Relaxed structures from a DFT study of P substituting for Ti at the (011) twin boundary in C54 TiSi2

They can include metastable forms and reference structures, such as a clean host or a free molecule. Learned potentials proposed many of the starting structures, and made any amorphous part.

A bicrystal and its third vector (PSi128Ti63), relaxed in r2SCAN:
192
Lattice="9.5577 5.9227 -0.0009 -9.5577 5.9227 -0.0038 0.0036 -0.0095 23.9341" pbc="T T T"
Ti -0.639 1.707 0
Ti -4.142 4.669 0.001
Ti 0.637 4.671 0.001
Ti 5.415 4.669 0.004
Ti -5.417 7.631 -0.004
Ti -0.64 7.632 0.001
Ti 4.139 7.631 0.001
Ti 0.637 10.592 0
Si -3.002 2.645 1.154
Si 1.777 2.646 1.154
Si -6.557 5.606 1.155
Si -1.779 5.607 1.155
Si 3 5.607 1.155
Si 7.778 5.609 1.158
Si -3.003 8.57 1.154
Si 1.778 8.57 1.155
Si 0.605 0.647 1.992
Si -5.385 3.607 1.994
Si -0.605 3.607 1.993
Si 4.173 3.607 1.992
Si -4.175 6.569 1.99
Si 0.604 6.57 1.995
Si 5.38 6.57 1.995
Si -0.606 9.531 1.993
Ti -1.779 1.571 3.027
Ti -3.002 4.532 3.026
Ti 1.777 4.532 3.028
Ti 6.556 4.534 3.031
Ti -6.556 7.493 3.021
Ti -1.778 7.494 3.025
Ti 2.999 7.493 3.028
Ti 1.778 10.456 3.028
Si 0.591 2.501 3.975
Si -5.366 5.466 3.978
Si -0.59 5.467 3.98
Si 4.189 5.467 3.98
Si -4.191 8.431 3.979
Si 0.586 8.426 3.98
Si 5.366 8.427 3.98
Si -0.59 11.39 3.977
Si -1.788 3.512 5.017
Si 2.993 3.515 5.021
Si -7.769 6.478 5.012
Si -2.994 6.477 5.017
Si 1.786 6.479 5.024
Si 6.567 6.475 5.021
Si -1.786 9.443 5.02
Si 2.994 9.442 5.021
Ti -0.595 1.478 5.976
Ti -4.181 4.437 5.978
Ti 0.6 4.431 5.966
Ti 5.376 4.439 5.983
Ti -5.375 7.396 5.97
Ti -0.6 7.399 5.985
Ti 4.18 7.399 5.982
Ti 0.599 10.366 5.97
Si -2.989 2.399 6.933
Si 1.788 2.394 6.928
Si -1.787 5.347 6.92
Si -6.567 5.361 6.928
Si 2.994 5.352 6.924
Si 7.771 5.359 6.937
Si -2.994 8.323 6.92
Si 1.787 8.328 6.931
Si 0.591 0.449 7.968
Si -5.369 3.419 7.979
Si -0.584 3.416 7.983
Si 4.19 3.409 7.972
Si -4.19 6.367 7.981
Si 0.606 6.378 7.975
Si 5.375 6.365 7.979
Si -0.581 9.341 7.974
Ti -1.783 1.383 8.933
Ti -2.992 4.336 8.935
Ti 1.78 4.328 8.91
Ti 6.577 4.335 8.944
Ti -6.562 7.306 8.924
Ti -1.793 7.289 8.876
Ti 3.002 7.309 8.93
Ti 1.777 10.266 8.921
Si -0.586 5.228 9.861
Si -0.604 11.189 9.943
Si 0.604 2.305 9.977
Si -5.378 5.266 9.963
Si 4.179 5.259 9.97
Si -4.163 8.241 9.954
Si 0.537 8.214 9.957
Si 5.388 8.206 9.955
Si -1.777 3.256 10.821
Si 2.99 3.269 10.806
Si -7.769 6.225 10.801
Si -3.065 6.219 10.774
Si 1.805 6.192 10.768
Si 6.573 6.205 10.809
Si -1.647 9.144 10.798
Si 2.983 9.191 10.805
Ti -0.628 1.218 11.967
Ti -4.137 4.171 11.956
Ti 0.563 4.235 11.999
Ti 5.438 4.16 11.965
Ti -5.383 7.183 11.961
Ti 4.139 7.165 11.959
Ti 0.633 10.172 11.97
P -0.74 6.564 12.517
Si -1.836 3.198 13.12
Si 2.987 3.262 13.119
Si 1.914 6.127 13.111
Si -7.763 6.227 13.116
Si 6.581 6.2 13.118
Si 2.979 9.18 13.108
Si -1.654 9.263 13.115
Si -3.152 6.162 13.182
Si 0.536 8.216 13.924
Si 0.595 2.285 13.964
Si -5.402 5.232 13.976
Si 4.197 5.244 13.967
Si -4.157 8.242 13.965
Si 5.376 8.19 13.971
Si -0.578 11.216 14.014
Si -0.613 5.026 14.214
Ti -1.796 1.36 15.02
Ti -3.002 4.296 15.03
Ti 1.774 4.313 15.018
Ti 6.578 4.334 14.997
Ti -1.756 7.249 14.966
Ti -6.554 7.293 14.998
Ti 2.977 7.3 14.979
Ti 1.78 10.259 15.009
Si -0.583 9.331 15.938
Si 0.601 0.437 15.983
Si -0.586 3.31 16.049
Si -5.374 3.392 15.961
Si 4.193 3.395 15.959
Si -4.186 6.347 15.952
Si 0.609 6.373 15.961
Si 5.361 6.355 15.958
Si -2.999 2.368 17.024
Si 1.802 2.378 17.013
Si -6.563 5.342 17.009
Si -1.778 5.335 17.017
Si 2.994 5.341 17.007
Si 7.771 5.339 17.007
Si -2.973 8.294 16.986
Si 1.79 8.313 16.999
Ti -5.363 7.382 17.95
Ti -0.593 1.447 17.98
Ti -4.177 4.422 17.956
Ti 0.606 4.42 17.972
Ti 5.381 4.414 17.951
Ti -0.592 7.382 17.952
Ti 4.18 7.381 17.961
Ti 0.598 10.347 17.963
Si -1.783 3.493 18.923
Si 3.001 3.497 18.917
Si -7.761 6.457 18.917
Si -2.985 6.465 18.911
Si 1.791 6.467 18.911
Si 6.564 6.451 18.919
Si -1.784 9.421 18.91
Si 2.998 9.426 18.914
Si 0.6 2.486 19.961
Si -5.359 5.449 19.956
Si 4.196 5.446 19.952
Si -0.585 5.45 19.958
Si -4.183 8.41 19.953
Si 0.591 8.411 19.956
Si 5.371 8.41 19.956
Si -0.585 11.367 19.961
Ti -1.773 1.552 20.909
Ti -2.996 4.515 20.909
Ti 1.785 4.516 20.907
Ti 6.563 4.513 20.912
Ti -6.548 7.476 20.905
Ti -1.772 7.476 20.908
Ti 3.006 7.475 20.905
Ti 1.784 10.437 20.908
Si 0.612 0.627 21.943
Si -5.378 3.589 21.942
Si -0.599 3.59 21.944
Si 4.181 3.59 21.942
Si -4.167 6.552 21.943
Si 0.61 6.552 21.942
Si 5.388 6.55 21.941
Si -0.599 9.512 21.943
Si -2.995 2.627 22.781
Si 1.784 2.628 22.78
Si -6.551 5.589 22.781
Si -1.774 5.59 22.781
Si 3.007 5.588 22.781
Si 7.784 5.59 22.784
Si -2.994 8.551 22.781
Si 1.787 8.551 22.78
